Relaxed structures from a DFT study of HfAl3 (I4/mmm)

They can include metastable forms and reference structures, such as a clean host or a free molecule. Learned potentials proposed many of the starting structures, and made any amorphous part.

A crystal (HfAl3), relaxed in rev-vdW-DF2:
{"group": "I4/mmm", "cell": {"a": 3.986, "c": 17.157}, "sites": [["Al", "4c", 0, 0.5, 0], ["Al", "4d", 0, 0.5, 0.25], ["Al", "4e", 0, 0, 0.3755], ["Hf", "4e", 0, 0, 0.1195]]}
